Relaxed structures from a DFT study of an adlayer of Me-amd on Ru/Si-terminated CsCl-type RuSi(110)

They can include metastable forms and reference structures, such as a clean host or a free molecule. Learned potentials proposed many of the starting structures, and made any amorphous part.

A slab (C4H9N2Ru56Si56), relaxed in rev-vdW-DF2 with the first 56 atoms held:
127
Lattice="14.3579 0 0 -4.786 11.8446 0 0 0 25" pbc="T T F"
Si 3.59 0 6
Si 10.768 0 6
Ru 1.196 0.846 6
Ru 8.375 0.846 6
Si 5.982 1.692 6
Si 13.161 1.692 6
Ru 3.59 2.538 6
Ru 10.768 2.538 6
Si 1.196 3.384 6
Si 8.375 3.384 6
Ru -1.196 4.23 6
Ru 5.982 4.23 6
Si 3.59 5.076 6
Si 10.768 5.076 6
Ru 1.196 5.922 6
Ru 8.375 5.922 6
Si -1.196 6.768 6
Si 5.982 6.768 6
Ru 3.59 7.614 6
Ru 10.768 7.614 6
Si 1.197 8.46 6
Si 8.375 8.46 6
Ru -1.196 9.306 6
Ru 5.982 9.306 6
Si -3.59 10.152 6
Si 3.59 10.152 6
Ru 1.197 10.999 6
Ru 8.375 10.999 6
Si 0 0 8.072
Si 7.179 0 8.072
Ru 4.786 0.846 8.072
Ru 11.965 0.846 8.072
Si 2.393 1.692 8.072
Si 9.572 1.692 8.072
Ru 0 2.538 8.072
Ru 7.179 2.538 8.072
Si 4.786 3.384 8.072
Si 11.965 3.384 8.072
Ru 2.393 4.23 8.072
Ru 9.572 4.23 8.072
Si 0 5.076 8.072
Si 7.179 5.076 8.072
Ru -2.393 5.922 8.072
Ru 4.786 5.922 8.072
Si 2.393 6.768 8.072
Si 9.572 6.768 8.072
Ru 0 7.614 8.072
Ru 7.179 7.614 8.072
Si -2.393 8.46 8.072
Si 4.786 8.46 8.072
Ru 2.393 9.306 8.072
Ru 9.572 9.306 8.072
Si 0 10.152 8.072
Si 7.179 10.152 8.072
Ru -2.393 10.999 8.072
Ru 4.786 10.999 8.072
Ru 1.188 0.843 10.087
Ru 8.367 0.847 10.08
Ru 3.59 2.538 10.081
Ru 10.769 2.537 10.075
Ru -1.188 4.229 10.079
Ru 5.99 4.234 10.088
Ru 1.203 5.934 10.087
Ru 8.346 5.963 10.114
Ru 3.6 7.623 10.088
Ru 10.739 7.654 10.113
Ru -1.207 9.299 10.089
Ru 6.014 9.266 10.115
Ru 1.191 10.988 10.087
Ru 8.405 10.956 10.116
Si 3.591 0.003 10.174
Si 10.764 0.006 10.18
Si 5.982 1.692 10.186
Si 13.161 1.699 10.18
Si 1.197 3.385 10.186
Si 8.375 3.376 10.18
Si 3.588 5.074 10.174
Si 10.774 5.068 10.18
Si -1.19 6.767 10.18
Si 5.973 6.761 10.218
Si 1.197 8.461 10.189
Si 8.375 8.461 10.238
Si -3.58 10.159 10.217
Si 3.585 10.154 10.18
Ru 4.785 0.845 12.118
Ru 11.968 0.861 12.111
Ru 0 2.543 12.125
Ru 7.178 2.534 12.126
Ru 2.394 4.23 12.117
Ru 9.568 4.214 12.11
Ru -2.376 5.915 12.111
Ru 4.756 5.9 12.124
Ru -0.002 7.613 12.127
Ru 2.395 9.308 12.127
Ru -2.366 11.025 12.124
Ru 4.771 11.006 12.111
Si 0.002 0.022 12.24
Si 7.174 5.054 12.243
Si 9.615 6.709 12.214
Si -2.38 8.457 12.239
Si 4.774 8.466 12.236
Si 7.139 10.207 12.229
Si 7.166 0 12.297
Si 2.402 1.712 12.306
Si 9.571 1.683 12.295
Si 4.777 3.365 12.307
Si 11.964 3.393 12.293
Si 0.015 5.078 12.298
Si 2.373 6.762 12.296
Ru 7.212 7.638 12.264
Ru 9.541 9.28 12.263
Si 0.018 10.159 12.295
N 7.453 7.733 14.352
N 9.366 9.091 14.352
H 5.573 6.828 14.566
H -3.519 10.568 14.569
C 8.47 8.327 14.994
C 6.479 6.995 15.161
C 10.389 9.761 15.16
H -3.153 9.068 15.437
H 6.863 5.999 15.452
H 6.188 7.547 16.068
H 9.969 10.208 16.075
C 8.627 8.107 16.485
H 8.228 7.133 16.784
H 9.682 8.135 16.776
H 8.096 8.88 17.063

A slab (C4H9N2Ru56Si56), relaxed in rev-vdW-DF2 with the first 56 atoms held:
127
Lattice="14.3579 0 0 -4.786 11.8446 0 0 0 25" pbc="T T F"
Si 3.59 0 6
Si 10.768 0 6
Ru 1.196 0.846 6
Ru 8.375 0.846 6
Si 5.982 1.692 6
Si 13.161 1.692 6
Ru 3.59 2.538 6
Ru 10.768 2.538 6
Si 1.196 3.384 6
Si 8.375 3.384 6
Ru -1.196 4.23 6
Ru 5.982 4.23 6
Si 3.59 5.076 6
Si 10.768 5.076 6
Ru 1.196 5.922 6
Ru 8.375 5.922 6
Si -1.196 6.768 6
Si 5.982 6.768 6
Ru 3.59 7.614 6
Ru 10.768 7.614 6
Si 1.197 8.46 6
Si 8.375 8.46 6
Ru -1.196 9.306 6
Ru 5.982 9.306 6
Si -3.59 10.152 6
Si 3.59 10.152 6
Ru 1.197 10.999 6
Ru 8.375 10.999 6
Si 0 0 8.072
Si 7.179 0 8.072
Ru 4.786 0.846 8.072
Ru 11.965 0.846 8.072
Si 2.393 1.692 8.072
Si 9.572 1.692 8.072
Ru 0 2.538 8.072
Ru 7.179 2.538 8.072
Si 4.786 3.384 8.072
Si 11.965 3.384 8.072
Ru 2.393 4.23 8.072
Ru 9.572 4.23 8.072
Si 0 5.076 8.072
Si 7.179 5.076 8.072
Ru -2.393 5.922 8.072
Ru 4.786 5.922 8.072
Si 2.393 6.768 8.072
Si 9.572 6.768 8.072
Ru 0 7.614 8.072
Ru 7.179 7.614 8.072
Si -2.393 8.46 8.072
Si 4.786 8.46 8.072
Ru 2.393 9.306 8.072
Ru 9.572 9.306 8.072
Si 0 10.152 8.072
Si 7.179 10.152 8.072
Ru -2.393 10.999 8.072
Ru 4.786 10.999 8.072
Ru 1.222 11.013 10.043
Ru 1.196 0.847 10.082
Ru 8.393 0.861 10.086
Ru 3.592 2.528 10.086
Ru 10.788 2.548 10.085
Ru -1.179 4.241 10.082
Ru 5.978 4.231 10.083
Ru 8.37 5.92 10.088
Ru 1.163 5.992 10.131
Ru 3.584 7.606 10.087
Ru 10.756 7.606 10.093
Ru -1.203 9.261 10.071
Ru 5.976 9.304 10.085
Ru 8.377 10.991 10.086
Si 10.773 0.002 10.186
Si 5.987 1.69 10.176
Si 13.166 1.69 10.186
Si 1.198 3.382 10.181
Si 8.376 3.384 10.186
Si 3.595 5.072 10.185
Si 10.764 5.073 10.176
Si -1.207 6.778 10.219
Si 5.977 6.768 10.189
Si 1.184 8.503 10.232
Si 8.372 8.458 10.186
Si -3.591 10.151 10.18
Si 3.592 10.16 10.175
Si -1.179 11.818 10.19
Ru 4.806 0.807 12.118
Ru 11.972 0.84 12.123
Ru -0.001 2.534 12.123
Ru 7.169 2.54 12.12
Ru 2.392 4.229 12.108
Ru 9.572 4.222 12.121
Ru 4.791 5.914 12.13
Ru 11.943 5.895 12.123
Ru 7.176 7.616 12.124
Ru 2.423 9.329 12.124
Ru 9.568 9.304 12.128
Ru -2.387 10.996 12.113
Ru 4.788 11.009 12.123
Si -0.006 5.059 12.2
Si 2.414 6.768 12.238
Si -2.402 8.479 12.229
Si 2.398 1.695 12.276
Si 9.571 1.69 12.289
Si 4.773 3.356 12.283
Si 11.951 3.362 12.304
Si 7.189 5.076 12.282
Si 9.553 6.758 12.302
Ru -0.015 7.679 12.291
Si 4.79 8.468 12.293
Si 7.171 10.152 12.285
Si -4.768 11.838 12.287
Si 2.382 11.839 12.285
Si -0.01 10.159 12.756
N -0.009 7.714 14.447
N -0.045 10.032 14.576
H 4.949 0.258 14.69
H 0.63 5.724 14.654
H -1.059 5.997 15.136
C -0.044 6.433 15.153
C -0.115 8.817 15.17
C -0.05 11.261 15.37
H -1.032 11.457 15.83
H 0.733 11.249 16.143
H 0.294 6.517 16.195
C -0.35 8.757 16.661
H -1.089 7.985 16.904
H -0.72 9.711 17.043
H 0.58 8.516 17.201

A slab (C4H9N2Ru56Si56), relaxed in rev-vdW-DF2 with the first 56 atoms held:
127
Lattice="14.3579 0 0 -4.786 11.8446 0 0 0 25" pbc="T T F"
Si 3.59 0 6
Si 10.768 0 6
Ru 1.196 0.846 6
Ru 8.375 0.846 6
Si 5.982 1.692 6
Si 13.161 1.692 6
Ru 3.59 2.538 6
Ru 10.768 2.538 6
Si 1.196 3.384 6
Si 8.375 3.384 6
Ru -1.196 4.23 6
Ru 5.982 4.23 6
Si 3.59 5.076 6
Si 10.768 5.076 6
Ru 1.196 5.922 6
Ru 8.375 5.922 6
Si -1.196 6.768 6
Si 5.982 6.768 6
Ru 3.59 7.614 6
Ru 10.768 7.614 6
Si 1.197 8.46 6
Si 8.375 8.46 6
Ru -1.196 9.306 6
Ru 5.982 9.306 6
Si -3.59 10.152 6
Si 3.59 10.152 6
Ru 1.197 10.999 6
Ru 8.375 10.999 6
Si 0 0 8.072
Si 7.179 0 8.072
Ru 4.786 0.846 8.072
Ru 11.965 0.846 8.072
Si 2.393 1.692 8.072
Si 9.572 1.692 8.072
Ru 0 2.538 8.072
Ru 7.179 2.538 8.072
Si 4.786 3.384 8.072
Si 11.965 3.384 8.072
Ru 2.393 4.23 8.072
Ru 9.572 4.23 8.072
Si 0 5.076 8.072
Si 7.179 5.076 8.072
Ru -2.393 5.922 8.072
Ru 4.786 5.922 8.072
Si 2.393 6.768 8.072
Si 9.572 6.768 8.072
Ru 0 7.614 8.072
Ru 7.179 7.614 8.072
Si -2.393 8.46 8.072
Si 4.786 8.46 8.072
Ru 2.393 9.306 8.072
Ru 9.572 9.306 8.072
Si 0 10.152 8.072
Si 7.179 10.152 8.072
Ru -2.393 10.999 8.072
Ru 4.786 10.999 8.072
Ru 1.171 10.984 10.043
Ru 1.203 0.849 10.085
Ru 8.382 0.891 10.071
Ru 3.596 2.546 10.087
Ru 10.781 2.547 10.093
Ru -1.191 4.233 10.088
Ru 6.016 4.16 10.131
Ru 1.201 5.921 10.083
Ru 8.358 5.912 10.082
Ru 3.587 7.625 10.086
Ru 10.749 7.605 10.085
Ru -1.214 9.291 10.086
Ru 5.983 9.306 10.083
Ru 8.374 11.006 10.086
Si 10.77 0.001 10.181
Si 5.995 1.649 10.232
Si 13.165 1.695 10.186
Si 1.202 3.384 10.189
Si 8.386 3.374 10.219
Si 3.584 5.08 10.185
Si 10.773 5.08 10.176
Si -1.197 6.768 10.186
Si 5.981 6.77 10.181
Si 1.192 8.462 10.177
Si 8.371 8.463 10.186
Si -3.594 10.15 10.186
Si 3.572 10.179 10.19
Si -1.199 11.837 10.175
Ru 4.755 0.823 12.124
Ru 11.969 0.849 12.128
Ru 0.003 2.536 12.124
Ru 2.387 4.239 12.13
Ru 9.594 4.257 12.123
Ru -2.393 5.93 12.121
Ru 4.787 5.923 12.108
Ru 0.01 7.613 12.12
Ru 7.18 7.618 12.123
Ru 2.373 9.345 12.118
Ru 9.565 9.312 12.123
Ru -2.395 10.988 12.123
Ru 4.78 11.001 12.114
Si 9.581 1.673 12.23
Si 4.766 3.384 12.239
Si 7.185 5.093 12.199
Si 0.008 0 12.285
Si 2.389 1.685 12.293
Ru 7.194 2.473 12.292
Si 11.984 3.394 12.302
Si -0.01 5.077 12.282
Si 2.406 6.797 12.283
Si 9.585 6.79 12.304
Si -2.392 8.463 12.289
Si 4.781 8.458 12.276
Si 0.011 10.158 12.285
Si 7.161 10.159 12.287
Si 2.403 11.838 12.756
N 7.189 2.439 14.447
N 7.217 0.121 14.576
H 6.555 4.431 14.656
H 2.223 9.894 14.689
H 8.246 4.154 15.129
C 7.288 1.336 15.171
C 7.23 3.721 15.152
C 2.43 10.737 15.37
H 3.409 10.54 15.837
H 1.643 10.748 16.138
H 6.898 3.639 16.195
C 7.515 1.396 16.663
H 8.266 2.157 16.909
H 7.868 0.437 17.05
H 6.586 1.654 17.196

A slab (C4H9N2Ru56Si56), relaxed in rev-vdW-DF2 with the first 56 atoms held:
127
Lattice="14.3579 0 0 -4.786 11.8446 0 0 0 25" pbc="T T F"
Si 3.59 0 6
Si 10.768 0 6
Ru 1.196 0.846 6
Ru 8.375 0.846 6
Si 5.982 1.692 6
Si 13.161 1.692 6
Ru 3.59 2.538 6
Ru 10.768 2.538 6
Si 1.196 3.384 6
Si 8.375 3.384 6
Ru -1.196 4.23 6
Ru 5.982 4.23 6
Si 3.59 5.076 6
Si 10.768 5.076 6
Ru 1.196 5.922 6
Ru 8.375 5.922 6
Si -1.196 6.768 6
Si 5.982 6.768 6
Ru 3.59 7.614 6
Ru 10.768 7.614 6
Si 1.197 8.46 6
Si 8.375 8.46 6
Ru -1.196 9.306 6
Ru 5.982 9.306 6
Si -3.59 10.152 6
Si 3.59 10.152 6
Ru 1.197 10.999 6
Ru 8.375 10.999 6
Si 0 0 8.072
Si 7.179 0 8.072
Ru 4.786 0.846 8.072
Ru 11.965 0.846 8.072
Si 2.393 1.692 8.072
Si 9.572 1.692 8.072
Ru 0 2.538 8.072
Ru 7.179 2.538 8.072
Si 4.786 3.384 8.072
Si 11.965 3.384 8.072
Ru 2.393 4.23 8.072
Ru 9.572 4.23 8.072
Si 0 5.076 8.072
Si 7.179 5.076 8.072
Ru -2.393 5.922 8.072
Ru 4.786 5.922 8.072
Si 2.393 6.768 8.072
Si 9.572 6.768 8.072
Ru 0 7.614 8.072
Ru 7.179 7.614 8.072
Si -2.393 8.46 8.072
Si 4.786 8.46 8.072
Ru 2.393 9.306 8.072
Ru 9.572 9.306 8.072
Si 0 10.152 8.072
Si 7.179 10.152 8.072
Ru -2.393 10.999 8.072
Ru 4.786 10.999 8.072
Ru 1.222 11.013 10.044
Ru 1.197 0.845 10.085
Ru 8.393 0.862 10.086
Ru 3.591 2.528 10.085
Ru 10.788 2.547 10.085
Ru -1.178 4.239 10.081
Ru 5.978 4.231 10.083
Ru 8.37 5.92 10.087
Ru 1.161 5.996 10.134
Ru 3.583 7.606 10.086
Ru 10.755 7.606 10.094
Ru -1.205 9.262 10.069
Ru 5.976 9.304 10.086
Ru 8.377 10.991 10.085
Si 10.774 0.002 10.186
Si 5.986 1.691 10.176
Si 13.167 1.69 10.187
Si 1.198 3.382 10.181
Si 8.376 3.384 10.186
Si 3.595 5.073 10.186
Si 10.763 5.072 10.174
Si -1.207 6.778 10.217
Si 5.976 6.769 10.189
Si 1.181 8.503 10.233
Si 8.372 8.458 10.186
Si -3.59 10.153 10.183
Si 3.592 10.159 10.173
Si -1.179 11.818 10.191
Ru 4.806 0.808 12.118
Ru 11.973 0.839 12.123
Ru 0 2.534 12.124
Ru 7.17 2.541 12.119
Ru 2.395 4.229 12.108
Ru 9.571 4.221 12.121
Ru 4.791 5.915 12.131
Ru 11.944 5.89 12.119
Ru 7.178 7.615 12.124
Ru 2.424 9.325 12.122
Ru 9.568 9.305 12.129
Ru -2.379 10.995 12.118
Ru 4.786 11.008 12.122
Si 0.007 5.061 12.2
Si 2.407 6.77 12.247
Si -2.407 8.484 12.232
Si 2.401 1.695 12.278
Si 9.572 1.689 12.29
Si 4.775 3.355 12.284
Si 11.95 3.36 12.3
Si 7.188 5.077 12.282
Si 9.557 6.758 12.301
Ru -0.03 7.681 12.293
Si 4.794 8.466 12.295
Si 7.168 10.151 12.285
Si -4.762 11.838 12.286
Si 2.385 11.842 12.276
Si 0.005 10.162 12.761
N -0.077 7.723 14.444
N 0.116 10.028 14.581
H 4.92 0.266 14.677
H -1.284 6.025 14.7
H 0.454 5.729 14.918
C -0.355 6.453 15.113
C 0.047 8.815 15.179
C 0.211 11.256 15.37
H 1.179 11.341 15.889
H -0.614 11.345 16.095
H -0.488 6.549 16.197
C 0.118 8.753 16.687
H 0.75 7.918 17.014
H -0.883 8.616 17.125
H 0.539 9.672 17.1

A slab (C4H9N2Ru56Si56), relaxed in rev-vdW-DF2 with the first 56 atoms held:
127
Lattice="14.3579 0 0 -4.786 11.8446 0 0 0 25" pbc="T T F"
Si 3.59 0 6
Si 10.768 0 6
Ru 1.196 0.846 6
Ru 8.375 0.846 6
Si 5.982 1.692 6
Si 13.161 1.692 6
Ru 3.59 2.538 6
Ru 10.768 2.538 6
Si 1.196 3.384 6
Si 8.375 3.384 6
Ru -1.196 4.23 6
Ru 5.982 4.23 6
Si 3.59 5.076 6
Si 10.768 5.076 6
Ru 1.196 5.922 6
Ru 8.375 5.922 6
Si -1.196 6.768 6
Si 5.982 6.768 6
Ru 3.59 7.614 6
Ru 10.768 7.614 6
Si 1.197 8.46 6
Si 8.375 8.46 6
Ru -1.196 9.306 6
Ru 5.982 9.306 6
Si -3.59 10.152 6
Si 3.59 10.152 6
Ru 1.197 10.999 6
Ru 8.375 10.999 6
Si 0 0 8.072
Si 7.179 0 8.072
Ru 4.786 0.846 8.072
Ru 11.965 0.846 8.072
Si 2.393 1.692 8.072
Si 9.572 1.692 8.072
Ru 0 2.538 8.072
Ru 7.179 2.538 8.072
Si 4.786 3.384 8.072
Si 11.965 3.384 8.072
Ru 2.393 4.23 8.072
Ru 9.572 4.23 8.072
Si 0 5.076 8.072
Si 7.179 5.076 8.072
Ru -2.393 5.922 8.072
Ru 4.786 5.922 8.072
Si 2.393 6.768 8.072
Si 9.572 6.768 8.072
Ru 0 7.614 8.072
Ru 7.179 7.614 8.072
Si -2.393 8.46 8.072
Si 4.786 8.46 8.072
Ru 2.393 9.306 8.072
Ru 9.572 9.306 8.072
Si 0 10.152 8.072
Si 7.179 10.152 8.072
Ru -2.393 10.999 8.072
Ru 4.786 10.999 8.072
Ru 8.349 0.831 10.044
Ru 1.195 0.853 10.085
Ru 3.595 2.54 10.086
Ru 10.777 2.582 10.069
Ru -1.183 4.238 10.094
Ru 5.988 4.239 10.086
Ru 8.41 5.848 10.134
Ru 1.202 5.925 10.087
Ru 3.594 7.613 10.083
Ru 10.749 7.605 10.08
Ru -1.217 9.297 10.085
Ru 5.981 9.316 10.085
Ru 1.178 10.982 10.086
Ru 8.375 10.999 10.085
Si 10.751 0.026 10.192
Si 5.98 1.686 10.172
Si 13.162 1.692 10.184
Si 8.392 3.341 10.232
Si 1.2 3.386 10.186
Si 3.596 5.076 10.189
Si 10.78 5.066 10.217
Si -1.191 6.773 10.174
Si 5.977 6.771 10.185
Si 1.196 8.46 10.185
Si 8.374 8.463 10.181
Si -3.595 10.155 10.187
Si 3.586 10.153 10.176
Si -1.202 11.843 10.186
Ru 4.787 0.836 12.122
Ru 11.95 0.849 12.119
Ru 0.005 2.539 12.129
Ru 7.149 2.52 12.121
Ru 2.394 4.229 12.124
Ru 4.782 5.929 12.131
Ru -2.371 5.955 12.119
Ru 0.002 7.623 12.121
Ru 7.177 7.615 12.108
Ru 2.402 9.303 12.119
Ru 9.573 9.31 12.124
Ru -2.4 11.006 12.123
Ru 4.766 11.037 12.118
Si 11.98 3.361 12.231
Si 7.166 5.075 12.247
Si 9.566 6.784 12.199
Si 7.188 0.003 12.274
Si 14.334 0.006 12.286
Si 2.405 1.694 12.285
Si 4.779 3.378 12.295
Ru 9.604 4.163 12.291
Si 0.016 5.087 12.301
Si 2.385 6.768 12.281
Si -2.377 8.485 12.301
Si 4.798 8.49 12.284
Si 7.172 10.15 12.279
Si 0 10.155 12.29
Si 9.565 1.683 12.762
N 9.658 4.124 14.441
N 9.442 1.821 14.581
H 10.892 5.801 14.7
H 4.577 11.584 14.678
H 9.158 6.128 14.899
C 9.951 5.391 15.107
C 9.526 3.034 15.178
C 9.324 0.595 15.372
H 8.362 0.539 15.906
H 10.157 0.48 16.081
H 10.071 5.299 16.193
C 9.467 3.103 16.686
H 8.814 3.922 17.011
H 9.079 2.175 17.111
H 10.468 3.276 17.113

A slab (C8H18N4Ru56Si56), relaxed in rev-vdW-DF2 with the first 56 atoms held:
142
Lattice="14.3579 0 0 -4.786 11.8446 0 0 0 25" pbc="T T F"
Si 3.59 0 6
Si 10.768 0 6
Ru 1.196 0.846 6
Ru 8.375 0.846 6
Si 5.982 1.692 6
Si 13.161 1.692 6
Ru 3.59 2.538 6
Ru 10.768 2.538 6
Si 1.196 3.384 6
Si 8.375 3.384 6
Ru -1.196 4.23 6
Ru 5.982 4.23 6
Si 3.59 5.076 6
Si 10.768 5.076 6
Ru 1.196 5.922 6
Ru 8.375 5.922 6
Si -1.196 6.768 6
Si 5.982 6.768 6
Ru 3.59 7.614 6
Ru 10.768 7.614 6
Si 1.197 8.46 6
Si 8.375 8.46 6
Ru -1.196 9.306 6
Ru 5.982 9.306 6
Si -3.59 10.152 6
Si 3.59 10.152 6
Ru 1.197 10.999 6
Ru 8.375 10.999 6
Si 0 0 8.072
Si 7.179 0 8.072
Ru 4.786 0.846 8.072
Ru 11.965 0.846 8.072
Si 2.393 1.692 8.072
Si 9.572 1.692 8.072
Ru 0 2.538 8.072
Ru 7.179 2.538 8.072
Si 4.786 3.384 8.072
Si 11.965 3.384 8.072
Ru 2.393 4.23 8.072
Ru 9.572 4.23 8.072
Si 0 5.076 8.072
Si 7.179 5.076 8.072
Ru -2.393 5.922 8.072
Ru 4.786 5.922 8.072
Si 2.393 6.768 8.072
Si 9.572 6.768 8.072
Ru 0 7.614 8.072
Ru 7.179 7.614 8.072
Si -2.393 8.46 8.072
Si 4.786 8.46 8.072
Ru 2.393 9.306 8.072
Ru 9.572 9.306 8.072
Si 0 10.152 8.072
Si 7.179 10.152 8.072
Ru -2.393 10.999 8.072
Ru 4.786 10.999 8.072
Ru 1.203 0.85 10.084
Ru 8.369 0.842 10.082
Ru 10.771 2.548 10.081
Ru 3.556 2.588 10.115
Ru -1.179 4.237 10.087
Ru 5.955 4.278 10.117
Ru 1.194 5.92 10.129
Ru 8.37 5.925 10.089
Ru 3.594 7.613 10.128
Ru 10.774 7.612 10.088
Ru -1.167 9.259 10.119
Ru 5.965 9.3 10.087
Ru 1.231 10.945 10.117
Ru 8.373 10.99 10.081
Si 10.772 0.005 10.172
Si 5.988 1.693 10.177
Si 13.158 1.687 10.173
Si 1.185 3.371 10.217
Si 8.381 3.384 10.182
Si 3.59 5.077 10.222
Si 10.766 5.073 10.174
Si -1.21 6.759 10.214
Si 5.997 6.778 10.214
Si 1.195 8.459 10.222
Si 8.378 8.465 10.174
Si -3.594 10.153 10.183
Si 3.601 10.166 10.216
Si -1.201 11.84 10.177
Ru 4.785 0.844 12.098
Ru 11.965 0.846 12.112
Ru -0.035 2.505 12.126
Ru 7.196 2.545 12.115
Ru 9.578 4.233 12.122
Ru 11.932 5.895 12.126
Si 2.396 6.764 12.144
Ru 7.209 7.646 12.127
Ru 9.565 9.303 12.121
Ru -2.408 10.993 12.117
Ru 4.818 11.036 12.125
Si 7.184 0.033 12.237
Si 2.384 1.659 12.238
Si 4.828 3.333 12.219
Si -0.037 5.044 12.193
Si 7.213 5.082 12.239
Si -2.425 8.457 12.237
Si 4.823 8.493 12.193
Si -0.039 10.197 12.236
Si 9.603 1.723 12.32
Si 11.931 3.352 12.348
Ru 2.412 4.268 12.258
Ru 4.753 5.906 12.258
Si 9.571 6.769 12.316
Ru 0.035 7.629 12.257
Ru 2.376 9.266 12.257
Si 7.21 10.185 12.348
Si 9.542 11.815 12.319
N 2.662 4.354 14.355
N 4.569 5.723 14.356
N 0.299 7.697 14.352
N 2.206 9.066 14.352
H 0.79 3.438 14.574
H -1.573 6.779 14.566
H 6.034 7.205 14.58
H 3.678 10.543 14.564
C 3.683 4.944 14.993
C 1.319 8.288 14.989
C 1.708 3.586 15.156
C 5.602 6.379 15.159
C -0.669 6.955 15.162
C 3.217 9.748 15.163
H 2.098 2.579 15.402
H 6.431 5.688 15.401
H -0.283 5.963 15.461
H 4.031 9.063 15.47
H 1.436 4.1 16.093
H 5.202 6.796 16.099
H -0.967 7.511 16.065
H 2.782 10.214 16.062
C 3.867 4.69 16.478
C 1.488 8.05 16.477
H 4.927 4.714 16.749
H 3.477 3.707 16.759
H 1.116 7.059 16.759
H 2.541 8.112 16.769
H 3.347 5.446 17.09
H 0.932 8.795 17.07

A slab (C8H18N4Ru56Si56), relaxed in rev-vdW-DF2 with the first 56 atoms held:
142
Lattice="14.3579 0 0 -4.786 11.8446 0 0 0 25" pbc="T T F"
Si 3.59 0 6
Si 10.768 0 6
Ru 1.196 0.846 6
Ru 8.375 0.846 6
Si 5.982 1.692 6
Si 13.161 1.692 6
Ru 3.59 2.538 6
Ru 10.768 2.538 6
Si 1.196 3.384 6
Si 8.375 3.384 6
Ru -1.196 4.23 6
Ru 5.982 4.23 6
Si 3.59 5.076 6
Si 10.768 5.076 6
Ru 1.196 5.922 6
Ru 8.375 5.922 6
Si -1.196 6.768 6
Si 5.982 6.768 6
Ru 3.59 7.614 6
Ru 10.768 7.614 6
Si 1.197 8.46 6
Si 8.375 8.46 6
Ru -1.196 9.306 6
Ru 5.982 9.306 6
Si -3.59 10.152 6
Si 3.59 10.152 6
Ru 1.197 10.999 6
Ru 8.375 10.999 6
Si 0 0 8.072
Si 7.179 0 8.072
Ru 4.786 0.846 8.072
Ru 11.965 0.846 8.072
Si 2.393 1.692 8.072
Si 9.572 1.692 8.072
Ru 0 2.538 8.072
Ru 7.179 2.538 8.072
Si 4.786 3.384 8.072
Si 11.965 3.384 8.072
Ru 2.393 4.23 8.072
Ru 9.572 4.23 8.072
Si 0 5.076 8.072
Si 7.179 5.076 8.072
Ru -2.393 5.922 8.072
Ru 4.786 5.922 8.072
Si 2.393 6.768 8.072
Si 9.572 6.768 8.072
Ru 0 7.614 8.072
Ru 7.179 7.614 8.072
Si -2.393 8.46 8.072
Si 4.786 8.46 8.072
Ru 2.393 9.306 8.072
Ru 9.572 9.306 8.072
Si 0 10.152 8.072
Si 7.179 10.152 8.072
Ru -2.393 10.999 8.072
Ru 4.786 10.999 8.072
Ru 1.229 0.808 10.111
Ru 8.373 0.834 10.084
Ru 3.589 2.54 10.132
Ru 10.769 2.538 10.086
Ru -1.194 4.243 10.083
Ru 5.949 4.27 10.113
Ru 1.234 5.872 10.114
Ru 8.366 5.917 10.086
Ru 3.625 7.574 10.112
Ru 10.773 7.608 10.088
Ru 5.979 9.312 10.088
Ru -1.232 9.35 10.114
Ru 8.385 11.004 10.086
Ru 1.158 11.051 10.116
Si 10.767 0 10.191
Si 5.997 1.698 10.21
Si 13.15 1.69 10.164
Si 1.182 3.38 10.209
Si 8.386 3.386 10.164
Si 3.593 5.078 10.231
Si 10.77 5.076 10.191
Si -1.203 6.763 10.175
Si 5.992 6.777 10.217
Si 1.195 8.464 10.176
Si 8.376 8.46 10.162
Si -3.599 10.145 10.216
Si 3.595 10.159 10.175
Si -1.198 11.843 10.231
Ru 11.969 0.852 12.121
Ru -0.05 2.513 12.109
Ru 7.229 2.561 12.109
Ru 9.568 4.223 12.12
Ru 11.962 5.92 12.13
Ru -0.016 7.599 12.099
Ru 7.206 7.638 12.119
Ru 2.409 9.324 12.099
Ru 9.547 9.28 12.119
Ru 4.788 11 12.13
Si 7.195 0.01 12.247
Si 2.336 1.725 12.167
Si 4.841 3.358 12.179
Si -0.019 5.066 12.244
Si 2.356 6.836 12.21
Si -2.4 8.442 12.249
Si 4.794 8.479 12.25
Si 0.035 10.091 12.227
Ru 4.739 0.835 12.262
Si 9.604 1.698 12.318
Si 11.931 3.376 12.318
Ru 2.44 4.243 12.262
Si 7.205 5.089 12.263
Ru 4.755 5.897 12.266
Si 9.574 6.75 12.307
Si 7.178 10.169 12.305
Ru -2.364 11.027 12.264
Si 9.546 11.83 12.264
N 4.481 0.775 14.354
N 2.6 4.438 14.356
N 4.507 5.805 14.361
N -2.192 11.227 14.36
H 6.34 1.722 14.566
H 1.138 2.952 14.576
H 6.393 6.691 14.591
H -3.626 9.716 14.594
C 3.469 0.174 14.994
C 3.485 5.216 14.997
C 5.432 1.549 15.156
C 1.571 3.776 15.159
C 5.473 6.55 15.172
C -3.204 10.547 15.172
H 5.026 2.545 15.421
H 0.739 4.464 15.405
H 5.096 7.559 15.428
H -4.045 11.221 15.426
H 5.725 1.022 16.078
H 1.976 3.357 16.095
H 5.738 6.019 16.099
H -2.783 10.132 16.101
C 3.288 0.421 16.48
C 3.301 5.465 16.482
H 2.228 0.391 16.755
H 3.679 1.403 16.767
H 2.24 5.442 16.752
H 3.693 6.446 16.765
H 3.821 4.707 17.091
H -0.973 11.507 17.083
